Relaxed structures from a DFT study of these cases:
- the Cu-S pair (Cu on Al's site and S off-centre on a vacant Al site) in Al (Fm-3m); 108-site supercell
- Cu on Al's site in Al (Fm-3m); 108-site supercell
- S off-centre on a vacant Al site in Al (Fm-3m); 108-site supercell

They can include metastable forms, forms that only their symmetry keeps from distorting, and reference structures, such as a clean host or a free molecule. Many lattices were held, and may come from another functional. Learned potentials proposed many of the starting structures, and made any amorphous part.

A supercell with S in place of Al (107 Al and 1 S atoms), relaxed in r2SCAN:
108
Lattice="0 0 11.9621 11.9621 0 0 0 11.9621 0" pbc="T T T"
Al 4 0 0
S 7.975 0 0
Al 11.949 0 0
Al 1.994 1.99 0
Al 5.97 2.004 0
Al 9.979 2.004 0
Al 3.99 3.984 0
Al 7.975 3.975 0
Al 11.959 3.984 0
Al 1.994 5.981 0
Al 5.985 5.981 0
Al 9.965 5.981 0
Al 3.99 7.978 0
Al 7.975 7.988 0
Al 11.959 7.978 0
Al 1.994 9.972 0
Al 5.97 9.958 0
Al 9.979 9.958 0
Al 1.994 0 1.99
Al 5.97 0 2.004
Al 9.979 0 2.004
Al 0.006 1.994 1.994
Al 3.982 1.994 1.994
Al 7.975 2.004 2.004
Al 1.994 3.989 1.996
Al 5.981 3.993 1.994
Al 9.969 3.993 1.994
Al 0.002 5.981 1.996
Al 3.986 5.981 1.996
Al 7.975 5.981 1.99
Al 1.994 7.973 1.996
Al 5.981 7.969 1.994
Al 9.969 7.969 1.994
Al 0.006 9.968 1.994
Al 3.982 9.968 1.994
Al 7.975 9.958 2.004
Al 3.99 0 3.984
Al 7.975 0 3.975
Al 11.959 0 3.984
Al 1.994 1.996 3.989
Al 5.981 1.994 3.993
Al 9.969 1.994 3.993
Al 0.006 3.994 3.994
Al 3.981 3.994 3.994
Al 7.975 3.984 3.984
Al 1.994 5.981 3.996
Al 5.978 5.981 3.989
Al 9.971 5.981 3.989
Al 0.006 7.968 3.994
Al 3.981 7.968 3.994
Al 7.975 7.978 3.984
Al 1.994 9.966 3.989
Al 5.981 9.968 3.993
Al 9.969 9.968 3.993
Al 1.994 0 5.981
Al 5.985 0 5.981
Al 9.965 0 5.981
Al 0.002 1.996 5.981
Al 3.986 1.996 5.981
Al 7.975 1.99 5.981
Al 1.994 3.996 5.981
Al 5.978 3.989 5.981
Al 9.971 3.989 5.981
Al 0.009 5.981 5.981
Al 3.979 5.981 5.981
Al 7.975 5.981 5.981
Al 1.994 7.966 5.981
Al 5.978 7.973 5.981
Al 9.971 7.973 5.981
Al 0.002 9.966 5.981
Al 3.986 9.966 5.981
Al 7.975 9.972 5.981
Al 3.99 0 7.978
Al 7.975 0 7.988
Al 11.959 0 7.978
Al 1.994 1.996 7.973
Al 5.981 1.994 7.969
Al 9.969 1.994 7.969
Al 0.006 3.994 7.968
Al 3.981 3.994 7.968
Al 7.975 3.984 7.978
Al 1.994 5.981 7.966
Al 5.978 5.981 7.973
Al 9.971 5.981 7.973
Al 0.006 7.968 7.968
Al 3.981 7.968 7.968
Al 7.975 7.978 7.978
Al 1.994 9.966 7.973
Al 5.981 9.968 7.969
Al 9.969 9.968 7.969
Al 1.994 0 9.972
Al 5.97 0 9.958
Al 9.979 0 9.958
Al 0.006 1.994 9.968
Al 3.982 1.994 9.968
Al 7.975 2.004 9.958
Al 1.994 3.989 9.966
Al 5.981 3.993 9.968
Al 9.969 3.993 9.968
Al 0.002 5.981 9.966
Al 3.986 5.981 9.966
Al 7.975 5.981 9.972
Al 1.994 7.973 9.966
Al 5.981 7.969 9.968
Al 9.969 7.969 9.968
Al 0.006 9.968 9.968
Al 3.982 9.968 9.968
Al 7.975 9.958 9.958

A supercell with S in place of Al (107 Al and 1 S atoms), relaxed in r2SCAN:
108
Lattice="0 0 11.9621 11.9621 0 0 0 11.9621 0" pbc="T T T"
Al 3.98 0.004 0.004
Al 1.994 1.993 0
Al 5.964 2.027 0.012
Al 11.953 3.978 -0.001
Al 1.985 5.973 0.002
Al 5.984 5.989 0.001
Al 9.968 5.982 0
Al 3.962 7.949 0.002
Al 7.979 7.968 0.004
Al 2.002 9.971 0.001
Al 10.002 9.951 0.012
Al 5.906 9.894 0.05
Al 1.995 0.001 1.993
Al 5.96 0.016 2.027
Al 0.005 1.993 1.993
Al 3.969 2.002 2.002
Al 7.969 1.985 1.983
Al 1.988 3.993 1.997
Al 5.977 4.003 1.997
Al 9.968 3.993 1.993
Al 0.006 5.975 1.997
Al 3.985 5.971 2.006
Al 7.975 5.982 1.993
Al 1.983 7.972 2.006
Al 5.981 7.965 2.006
Al 9.977 7.956 2.002
Al 7.991 9.947 2.027
Al 0.015 9.964 1.997
Al 3.978 9.969 2.006
Al 9.959 11.956 1.983
Al 11.953 -0.001 3.979
Al 1.988 1.998 3.993
Al 5.976 1.998 4.003
Al 9.968 1.994 3.993
Al 0.007 3.995 3.994
Al 3.976 3.996 3.997
Al 7.974 3.978 3.979
Al 1.988 5.975 3.996
Al 5.978 5.976 4
Al 9.973 5.975 3.993
Al 0.009 7.964 3.997
Al 3.978 7.965 3.992
Al 7.972 7.973 3.992
Al 1.988 9.965 4
Al 5.98 9.967 4.003
Al 9.972 9.964 4.003
Al 3.986 11.96 3.992
Al 7.97 11.958 3.973
Al 1.987 0.002 5.974
Al 5.985 0.001 5.989
Al 9.967 0.001 5.982
Al 0.006 1.997 5.975
Al 3.986 2.005 5.972
Al 7.975 1.992 5.982
Al 1.988 3.996 5.975
Al 5.979 4 5.977
Al 9.972 3.993 5.975
Al 0.009 5.975 5.975
Al 3.98 5.984 5.984
Al 7.977 5.974 5.974
Al 1.996 7.967 5.984
Al 5.976 7.98 5.981
Al 9.98 7.973 5.972
Al 0.013 9.966 5.977
Al 3.992 9.963 5.981
Al 7.976 9.972 5.989
Al 3.967 0.002 7.954
Al 7.979 0.004 7.974
Al 1.984 2.005 7.972
Al 5.98 2.006 7.964
Al 9.978 2.003 7.954
Al 0.01 3.997 7.963
Al 3.977 3.993 7.964
Al 7.973 3.991 7.974
Al 1.996 5.984 7.966
Al 5.976 5.98 7.978
Al 9.98 5.971 7.972
Al 0.006 7.964 7.964
Al 3.997 7.984 7.985
Al 7.977 7.954 7.954
Al 1.993 9.963 7.978
Al 5.997 9.984 7.996
Al 9.981 9.967 7.964
Al 0.004 11.96 7.974
Al 10.003 0.015 9.95
Al 5.919 0.052 9.906
Al 7.99 2.028 9.95
Al 8.027 9.906 9.906
Al 2.002 0.001 9.971
Al 0.016 1.998 9.964
Al 3.978 2.006 9.968
Al 1.989 4 9.965
Al 5.979 4.005 9.967
Al 9.973 4.003 9.964
Al 0.013 5.976 9.965
Al 3.991 5.979 9.962
Al 7.976 5.989 9.971
Al 1.992 7.979 9.962
Al 5.997 7.994 9.984
Al 9.981 7.965 9.968
Al 0.017 9.967 9.967
Al 4.007 9.984 9.984
S 7.567 11.554 11.604
Al 9.956 1.981 11.955
Al 3.987 3.991 11.96
Al 7.97 3.976 11.958
Al 0.003 7.974 11.96
Al 11.95 11.958 11.958

A supercell with S in place of Al (107 Al and 1 S atoms), relaxed in r2SCAN:
108
Lattice="0 0 11.9621 11.9621 0 0 0 11.9621 0" pbc="T T T"
Al 4.007 0.001 0
Al 11.943 0.001 0
Al 1.994 1.987 0
Al 0.017 3.999 0
Al 3.971 3.999 0
Al 7.975 4.03 0
Al 1.994 5.99 0
Al 5.978 5.981 0
Al 9.971 5.981 0
Al 3.991 7.984 0
Al 7.975 7.982 0.001
Al 11.959 7.984 0
Al 1.994 9.973 0
Al 5.988 9.963 0
Al 9.962 9.963 0
S 7.975 0.594 0.083
Al 1.994 0.001 1.988
Al 0 1.99 1.992
Al 3.988 1.99 1.992
Al 1.994 3.982 2.003
Al 5.989 3.982 1.983
Al 9.96 3.982 1.983
Al 0.005 5.987 2
Al 3.983 5.987 2
Al 7.975 5.981 1.996
Al 1.994 7.962 1.995
Al 5.979 7.964 1.996
Al 9.97 7.964 1.996
Al 0.017 9.959 2
Al 3.971 9.959 2
Al 7.975 9.957 1.991
Al 5.958 11.931 2.017
Al 9.991 11.931 2.017
Al 7.975 2.05 2.06
Al 0.002 0.003 3.988
Al 3.986 0.003 3.988
Al 7.975 0 3.971
Al 1.994 1.996 3.988
Al 5.981 1.99 3.988
Al 9.969 1.99 3.988
Al 0 3.989 3.988
Al 3.988 3.989 3.988
Al 7.975 4.005 4.009
Al 1.994 5.982 3.997
Al 5.973 5.988 3.991
Al 9.976 5.988 3.991
Al 0.012 7.965 3.999
Al 3.976 7.965 3.999
Al 7.975 7.982 3.985
Al 1.994 9.964 3.989
Al 5.974 9.958 4.005
Al 9.975 9.958 4.005
Al 5.985 0.001 5.979
Al 9.964 0.001 5.979
Al 0.003 1.996 5.982
Al 3.984 1.996 5.982
Al 7.975 1.987 5.978
Al 1.994 3.991 5.981
Al 5.971 3.983 5.983
Al 9.978 3.983 5.983
Al 0.009 5.983 5.981
Al 3.978 5.983 5.981
Al 7.975 5.991 5.984
Al 1.994 7.967 5.982
Al 5.98 7.962 5.982
Al 9.97 7.962 5.982
Al 0.002 9.964 5.982
Al 3.985 9.964 5.982
Al 7.975 9.973 5.981
Al 1.994 11.959 5.981
Al 0.001 0.003 7.974
Al 3.987 0.003 7.974
Al 7.975 0.002 7.994
Al 1.994 1.995 7.97
Al 5.981 1.992 7.969
Al 9.969 1.992 7.969
Al 0.003 3.992 7.973
Al 3.985 3.992 7.973
Al 7.975 3.995 7.962
Al 1.994 5.984 7.965
Al 5.974 5.987 7.97
Al 9.975 5.987 7.97
Al 0.011 7.965 7.964
Al 3.977 7.965 7.964
Al 7.975 7.985 7.979
Al 1.994 9.964 7.972
Al 5.975 9.96 7.958
Al 9.974 9.96 7.958
Al 7.975 2.025 9.926
Al 5.958 11.937 9.945
Al 9.991 11.937 9.945
Al 1.994 0.001 9.972
Al 0.005 1.992 9.967
Al 3.982 1.992 9.967
Al 1.994 3.984 9.958
Al 5.99 3.983 9.976
Al 9.96 3.983 9.976
Al 0.004 5.987 9.961
Al 3.984 5.987 9.961
Al 7.975 5.981 9.966
Al 1.994 7.962 9.967
Al 5.98 7.966 9.967
Al 9.97 7.966 9.967
Al 0.017 9.959 9.962
Al 3.97 9.959 9.962
Al 7.975 9.969 9.978
Al 5.931 2.036 11.955
Al 10.018 2.036 11.955

A supercell with interstitial S (108 Al and 1 S atoms), relaxed in r2SCAN:
109
Lattice="0 0 11.9621 11.9621 0 0 0 11.9621 0" pbc="T T T"
Al 1.976 2.012 0.018
Al 5.999 2.012 0.018
Al 9.968 2.006 0.012
Al 7.985 3.998 0.012
Al 11.952 3.998 0.012
Al 1.982 5.981 0.012
Al 5.993 5.981 0.012
Al 9.968 5.981 0.011
Al 7.985 7.964 0.012
Al 11.952 7.964 0.012
Al 1.976 9.951 0.018
Al 5.999 9.951 0.018
Al 9.968 9.956 0.012
Al 8.026 0 0.051
Al 11.911 0 0.051
Al 3.987 4.039 0.051
Al 3.987 7.924 0.051
Al 3.987 0 0.361
Al 1.943 0 2.045
Al 6.032 0 2.045
Al 9.968 0 2.024
Al 3.987 2.044 2.045
Al 7.985 2.006 2.004
Al 11.952 2.006 2.004
Al 1.982 3.998 2.004
Al 5.993 3.998 2.004
Al 9.968 3.993 2
Al 3.987 5.981 2.024
Al 7.981 5.981 2
Al 11.956 5.981 2
Al 1.982 7.964 2.004
Al 5.993 7.964 2.004
Al 9.968 7.969 2
Al 3.987 9.918 2.045
Al 7.985 9.956 2.004
Al 11.952 9.956 2.004
Al 3.987 0 3.987
Al 8.005 0 3.987
Al 11.932 0 3.987
Al 1.982 2.006 3.987
Al 5.993 2.006 3.987
Al 9.968 2.005 3.987
Al 3.987 4.018 3.987
Al 7.981 3.993 3.987
Al 11.956 3.993 3.987
Al 1.982 5.981 3.987
Al 5.992 5.981 3.987
Al 9.968 5.981 3.987
Al 3.987 7.945 3.987
Al 7.981 7.969 3.987
Al 11.956 7.969 3.987
Al 1.982 9.956 3.987
Al 5.993 9.956 3.987
Al 9.968 9.957 3.987
Al 1.943 0 5.93
Al 6.032 0 5.93
Al 3.987 2.044 5.93
Al 3.987 9.918 5.93
Al 9.968 0 5.951
Al 7.985 2.006 5.971
Al 11.952 2.006 5.971
Al 1.982 3.998 5.971
Al 5.993 3.998 5.971
Al 9.968 3.993 5.975
Al 3.987 5.981 5.951
Al 7.981 5.981 5.975
Al 11.956 5.981 5.975
Al 1.982 7.964 5.971
Al 5.993 7.964 5.971
Al 9.968 7.969 5.975
Al 7.985 9.956 5.971
Al 11.952 9.956 5.971
Al 3.987 0 7.614
Al 8.026 0 7.924
Al 11.911 0 7.924
Al 3.987 4.039 7.924
Al 3.987 7.924 7.924
Al 1.976 2.012 7.957
Al 5.999 2.012 7.957
Al 9.968 2.006 7.963
Al 7.985 3.998 7.963
Al 11.952 3.998 7.963
Al 1.982 5.981 7.963
Al 5.993 5.981 7.963
Al 9.968 5.981 7.963
Al 7.985 7.964 7.963
Al 11.952 7.964 7.963
Al 1.976 9.951 7.957
Al 5.999 9.951 7.957
Al 9.968 9.956 7.963
Al 1.633 0 9.968
S 3.987 0 9.968
Al 6.342 0 9.968
Al 9.968 0 9.968
Al 8.026 2.044 9.968
Al 11.911 2.044 9.968
Al 3.987 2.354 9.968
Al 1.943 4.039 9.968
Al 6.032 4.039 9.968
Al 9.968 4.018 9.968
Al 3.987 5.981 9.968
Al 8.005 5.981 9.968
Al 11.932 5.981 9.968
Al 1.943 7.924 9.968
Al 6.032 7.924 9.968
Al 9.968 7.945 9.968
Al 3.987 9.608 9.968
Al 8.026 9.918 9.968
Al 11.911 9.918 9.968

A supercell with interstitial S (108 Al and 1 S atoms), relaxed in r2SCAN:
109
Lattice="0 0 11.9621 11.9621 0 0 0 11.9621 0" pbc="T T T"
Al 3.988 -0.001 0.03
Al 1.993 1.995 0.03
Al 9.957 1.999 0.001
Al 8.004 4.013 0.025
Al 11.96 3.99 0.002
Al 1.989 5.993 0.001
Al 6.006 6.01 0.025
Al 9.969 5.98 0.01
Al 11.937 7.946 0.025
Al 3.992 7.963 0.001
Al 7.974 7.976 0.01
Al 9.94 9.943 0.025
Al 5.984 9.966 0.002
Al 7.986 11.957 0.001
Al 6.078 1.998 0.097
Al 3.991 4.084 0.097
Al 1.99 9.872 0.097
Al 11.865 11.958 0.097
Al 3.991 1.997 2.003
Al 8.002 2.003 2.021
Al 11.961 1.999 2.005
Al 1.989 3.989 2.005
Al 6.006 4.013 2.022
Al 9.969 3.997 1.993
Al 3.997 6.009 2.021
Al 7.985 5.991 2.004
Al 11.952 5.98 1.993
Al 1.984 7.947 2.021
Al 5.991 7.976 1.993
Al 9.959 7.965 2.004
Al 11.937 9.943 2.022
Al 3.992 9.967 2.005
Al 7.974 9.959 1.993
Al 1.99 11.959 2.003
Al 5.982 11.957 2.005
Al 9.941 11.952 2.021
Al 1.99 1.997 3.978
Al 5.982 1.999 3.976
Al 9.941 2.003 3.96
Al 3.992 3.989 3.976
Al 7.974 3.997 3.988
Al 11.937 4.013 3.959
Al 1.984 6.009 3.96
Al 5.991 5.98 3.988
Al 9.959 5.991 3.977
Al 3.997 7.947 3.96
Al 7.985 7.965 3.977
Al 11.952 7.976 3.988
Al 6.006 9.943 3.959
Al 1.989 9.967 3.976
Al 9.969 9.959 3.988
Al 3.991 11.959 3.978
Al 8.002 11.952 3.96
Al 11.961 11.957 3.976
Al 11.865 1.998 5.884
Al 1.99 4.084 5.884
Al 3.991 9.872 5.884
Al 6.078 11.958 5.884
Al 1.993 -0.001 5.951
Al 3.988 1.995 5.951
Al 7.986 1.999 5.98
Al 5.984 3.99 5.979
Al 9.94 4.013 5.956
Al 3.992 5.993 5.98
Al 7.974 5.98 5.971
Al 11.937 6.01 5.956
Al 6.006 7.946 5.956
Al 1.989 7.963 5.98
Al 9.969 7.976 5.971
Al 8.004 9.943 5.956
Al 11.96 9.966 5.979
Al 9.957 11.957 5.98
Al 1.718 2.269 7.7
Al 4.263 11.687 7.7
Al 11.932 -0.001 7.974
Al 6.011 1.995 7.974
Al 9.959 1.997 7.971
Al 3.988 4.018 7.974
Al 7.986 3.989 7.97
Al 11.865 4.084 7.971
Al 1.99 5.99 7.971
Al 5.982 5.993 7.97
Al 9.941 6.009 7.965
Al 8.002 7.947 7.965
Al 3.991 7.965 7.971
Al 11.961 7.963 7.97
Al 1.993 9.938 7.974
Al 6.078 9.872 7.971
Al 9.957 9.967 7.97
Al 7.984 11.959 7.971
S 2.991 0.997 8.972
Al 6.011 -0.001 9.969
Al 7.984 1.997 9.972
Al 11.932 1.995 9.969
Al 1.993 4.018 9.969
Al 9.957 3.989 9.973
Al 6.078 4.084 9.972
Al 3.991 5.99 9.972
Al 8.002 6.009 9.978
Al 11.961 5.993 9.973
Al 9.941 7.947 9.978
Al 1.99 7.965 9.972
Al 5.982 7.963 9.973
Al 3.988 9.938 9.969
Al 11.865 9.872 9.972
Al 7.986 9.967 9.973
Al 9.959 11.959 9.972
Al 4.263 2.269 10.244
Al 1.718 11.687 10.244

A supercell with interstitial S (108 Al and 1 S atoms), relaxed in r2SCAN:
109
Lattice="0 0 11.9621 11.9621 0 0 0 11.9621 0" pbc="T T T"
Al 1.954 2.019 0.01
Al 10.008 2.019 0.01
Al 3.962 4.027 0.01
Al 8 4.027 0.01
Al 3.962 7.935 0.01
Al 8 7.935 0.01
Al 1.954 9.943 0.01
Al 10.008 9.943 0.01
Al 3.799 0 0.095
Al 8.163 0 0.095
Al 5.981 2.182 0.095
Al 5.981 9.78 0.095
Al 5.981 0 1.911
Al 1.932 0 2.03
Al 10.031 0 2.03
Al 0 2.01 2.002
Al 3.965 2.016 1.998
Al 7.997 2.016 1.998
Al 1.98 4.001 1.999
Al 5.981 4.05 2.03
Al 9.982 4.001 1.999
Al 0 5.981 1.996
Al 3.971 5.981 2.002
Al 7.991 5.981 2.002
Al 5.981 7.913 2.03
Al 1.98 7.961 1.999
Al 9.982 7.961 1.999
Al 3.965 9.946 1.998
Al 7.997 9.946 1.998
Al 0 9.952 2.002
Al 3.981 0 3.931
Al 7.981 0 3.931
Al 5.981 2 3.931
Al 5.981 9.962 3.931
Al 0 0 3.97
Al 1.982 2.012 3.981
Al 9.98 2.012 3.981
Al 0 3.997 3.984
Al 3.97 3.999 3.981
Al 7.993 3.999 3.981
Al 1.984 5.981 3.984
Al 5.981 5.981 3.97
Al 9.978 5.981 3.984
Al 0 7.965 3.984
Al 3.97 7.964 3.981
Al 7.993 7.964 3.981
Al 1.982 9.951 3.981
Al 9.98 9.951 3.981
Al 5.981 0 5.82
Al 1.931 0 5.918
Al 10.031 0 5.918
Al 5.981 4.05 5.918
Al 5.981 7.912 5.918
Al 0 2.013 5.97
Al 3.996 1.985 5.953
Al 7.966 1.985 5.953
Al 1.987 3.994 5.971
Al 9.975 3.994 5.971
Al 0 5.981 5.976
Al 3.968 5.981 5.97
Al 7.994 5.981 5.97
Al 1.987 7.968 5.971
Al 9.975 7.968 5.971
Al 0 9.949 5.97
Al 3.996 9.977 5.953
Al 7.966 9.977 5.953
Al 3.74 0 7.858
Al 8.222 0 7.858
Al 5.981 2.241 7.858
Al 5.981 9.721 7.858
Al 0 0 7.966
Al 1.967 2.022 7.97
Al 9.995 2.022 7.97
Al 0 4.005 7.967
Al 3.959 4.014 7.97
Al 8.003 4.014 7.97
Al 1.976 5.981 7.967
Al 5.981 5.981 7.966
Al 9.986 5.981 7.967
Al 3.959 7.948 7.97
Al 8.003 7.948 7.97
Al 0 7.957 7.967
Al 1.967 9.94 7.97
Al 9.995 9.94 7.97
S 5.981 0 8.615
Al 1.981 0 9.962
Al 9.982 0 9.962
Al 0 1.993 9.957
Al 3.954 2.027 10.01
Al 8.008 2.027 10.01
Al 1.984 3.997 9.964
Al 5.981 4.001 9.962
Al 9.978 3.997 9.964
Al 0 5.981 9.967
Al 3.988 5.981 9.957
Al 7.974 5.981 9.957
Al 1.984 7.965 9.964
Al 5.981 7.962 9.962
Al 9.978 7.965 9.964
Al 3.954 9.935 10.01
Al 8.008 9.935 10.01
Al 0 9.969 9.957
Al 5.981 0 10.806
Al 0 0 11.959
Al 0 4 11.959
Al 1.981 5.981 11.959
Al 5.981 5.981 11.959
Al 9.981 5.981 11.959
Al 0 7.962 11.959

A supercell with Cu in place of Al and S in place of Al (106 Al, 1 Cu and 1 S atoms), relaxed in r2SCAN:
108
Lattice="0 0 11.9621 11.9621 0 0 0 11.9621 0" pbc="T T T"
Al 1.994 1.984 0.005
Al 0.003 3.986 0.002
Al 3.984 3.986 0.002
Al 7.975 4.015 0.001
Al 5.972 5.975 0.008
Al 9.978 5.975 0.008
Al 7.975 7.946 0.019
Al 0.01 7.971 0.005
Al 3.978 7.971 0.005
Al 5.978 9.939 0.024
Al 9.971 9.939 0.024
Cu 7.975 0.275 0.275
Al 1.994 0.005 1.984
Al 4.003 1.983 1.983
Al 7.975 2.028 2.028
Al 11.947 1.983 1.983
Al 1.994 3.989 2.003
Al 5.978 3.989 1.988
Al 9.972 3.989 1.988
Al 0.013 5.972 2.006
Al 3.974 5.972 2.006
Al 7.975 5.99 2.001
Al 1.994 7.97 1.993
Al 5.979 7.968 2.007
Al 9.97 7.968 2.007
Al 0.002 9.97 1.994
Al 3.986 9.97 1.994
Al 7.975 9.985 2.013
Al 6.01 11.946 1.972
Al 9.94 11.946 1.972
Al 0.003 0.002 3.986
Al 3.984 0.002 3.986
Al 7.975 0.001 4.015
Al 1.994 2.003 3.989
Al 5.978 1.988 3.989
Al 9.972 1.988 3.989
Al 0.003 3.989 3.989
Al 3.984 3.989 3.989
Al 7.975 4.007 4.007
Al 1.994 5.971 3.999
Al 5.973 5.974 3.992
Al 9.976 5.974 3.992
Al 0.003 7.971 3.994
Al 3.984 7.971 3.994
Al 7.975 7.979 3.992
Al 1.994 9.966 3.989
Al 5.982 9.969 3.987
Al 9.967 9.969 3.987
Al 5.972 0.008 5.975
Al 9.978 0.008 5.975
Al 0.013 2.006 5.972
Al 3.974 2.006 5.972
Al 7.975 2.001 5.99
Al 1.994 3.999 5.971
Al 5.973 3.992 5.974
Al 9.976 3.992 5.974
Al 0.008 5.97 5.97
Al 3.979 5.97 5.97
Al 7.975 5.994 5.994
Al 1.994 7.976 5.974
Al 5.978 7.973 5.974
Al 9.971 7.973 5.974
Al 3.99 9.968 5.986
Al 7.975 9.973 6.001
Al 11.96 9.968 5.986
Al 1.994 11.961 5.972
Al 7.975 0.019 7.946
Al 0.01 0.005 7.971
Al 3.978 0.005 7.971
Al 1.994 1.993 7.97
Al 5.979 2.007 7.968
Al 9.97 2.007 7.968
Al 0.003 3.994 7.971
Al 3.984 3.994 7.971
Al 7.975 3.992 7.979
Al 1.994 5.974 7.976
Al 5.978 5.974 7.973
Al 9.971 5.974 7.973
Al 0.013 7.967 7.967
Al 3.974 7.967 7.967
Al 7.975 8 8
Al 1.994 9.967 7.981
Al 5.978 9.962 7.964
Al 9.972 9.962 7.964
Al 5.978 0.024 9.939
Al 9.971 0.024 9.939
Al 0.002 1.994 9.97
Al 3.986 1.994 9.97
Al 7.975 2.013 9.985
Al 1.994 3.989 9.966
Al 5.982 3.987 9.969
Al 9.967 3.987 9.969
Al 3.99 5.986 9.968
Al 7.975 6.001 9.973
Al 11.96 5.986 9.968
Al 1.994 7.981 9.967
Al 5.978 7.964 9.962
Al 9.972 7.964 9.962
Al 4.016 9.97 9.97
Al 11.934 9.97 9.97
Al 1.994 11.955 9.968
S 7.975 10.582 10.582
Al 6.01 1.972 11.946
Al 9.94 1.972 11.946
Al 4.007 11.949 11.949
Al 11.943 11.949 11.949
Al 1.994 5.972 11.961
Al 1.994 9.968 11.955

A supercell with Cu in place of Al and S in place of Al (106 Al, 1 Cu and 1 S atoms), relaxed in r2SCAN:
108
Lattice="0 0 11.9621 11.9621 0 0 0 11.9621 0" pbc="T T T"
Al 0.023 0.003 0.002
Al 1.995 2.004 0.003
Al 6.018 1.97 0
Al 9.96 1.993 0.01
Al 0.015 3.986 0.003
Al 3.996 3.985 0.006
Al 7.979 4.013 0.001
Al 1.994 5.986 0.005
Al 9.985 5.976 0.004
Al 0.008 7.981 0
Al 9.951 10.012 0.007
Al 8.023 7.919 0.059
Al 5.921 10.033 0.09
Cu 8.059 0.206 0.153
Al 1.989 0.013 1.995
Al 6.025 0.018 1.978
Al 9.953 0.014 1.988
Al 0.006 2.003 2
Al 3.994 1.992 1.994
Al 7.98 2.01 2.006
Al 1.996 3.992 2.005
Al 5.979 3.986 1.983
Al 9.981 3.985 1.994
Al 0.008 5.974 2.004
Al 3.996 5.994 1.984
Al 7.977 5.971 2.017
Al 1.991 7.973 1.987
Al 5.998 7.997 1.977
Al 9.976 7.987 1.999
Al 3.964 9.976 2.021
Al 7.977 10.012 1.978
Al 11.951 9.976 1.983
Al 0.005 0.004 3.99
Al 3.989 0.013 3.994
Al 7.979 0.003 4.01
Al 1.99 2.006 3.995
Al 5.983 2.002 3.99
Al 9.973 1.997 3.993
Al 0.008 3.983 3.993
Al 3.982 3.989 3.983
Al 7.977 3.989 3.999
Al 1.995 5.972 3.987
Al 5.975 5.985 3.985
Al 9.98 5.981 3.995
Al 0.009 7.976 3.986
Al 3.994 7.971 3.985
Al 7.977 7.984 3.977
Al 1.982 9.969 3.993
Al 5.986 9.977 3.975
Al 9.963 9.977 3.98
Al 1.989 0.003 5.976
Al 5.973 0.005 5.969
Al 9.972 0.001 5.981
Al 0.011 2.003 5.974
Al 3.976 2.006 5.974
Al 7.974 1.989 5.998
Al 1.987 3.986 5.974
Al 5.977 3.983 5.97
Al 9.974 3.983 5.975
Al 0.011 5.968 5.968
Al 3.98 5.969 5.974
Al 7.972 5.981 5.976
Al 1.989 7.974 5.968
Al 5.976 7.971 5.959
Al 9.976 7.973 5.962
Al 3.983 9.964 5.976
Al 7.97 9.963 5.994
Al 11.95 9.966 5.989
Al 7.992 7.948 7.933
Al 5.959 9.976 7.934
Al 3.975 0.006 7.972
Al 1.987 1.997 7.975
Al 5.979 2.004 7.979
Al 9.966 1.995 7.984
Al 0.006 3.979 7.977
Al 3.99 3.975 7.968
Al 7.976 3.982 7.979
Al 1.985 5.976 7.967
Al 5.977 5.968 7.96
Al 9.984 5.956 7.963
Al 0.015 7.972 7.97
Al 3.978 7.973 7.961
Al 1.991 9.967 7.975
Al 9.95 9.963 7.991
Al 7.968 11.953 7.972
Al 11.96 11.961 7.982
Al 5.92 7.912 9.911
Al 5.997 0.004 9.971
Al 7.971 1.943 10.011
Al 3.997 1.988 9.976
Al 11.944 1.975 9.977
Al 1.989 3.977 9.965
Al 5.989 3.982 9.972
Al 9.964 3.978 9.973
Al 0.003 5.977 9.968
Al 3.966 5.958 9.963
Al 7.978 5.982 9.963
Al 1.997 7.975 9.965
Al 10 7.952 9.952
Al 3.979 9.968 9.963
Al 11.933 9.968 9.977
Al 9.915 11.945 10.006
Al 1.994 11.96 9.966
S 7.529 9.637 10.383
Al 5.994 6.006 11.946
Al 4.01 7.995 11.944
Al 3.983 0.006 11.957
Al 2 9.971 11.959
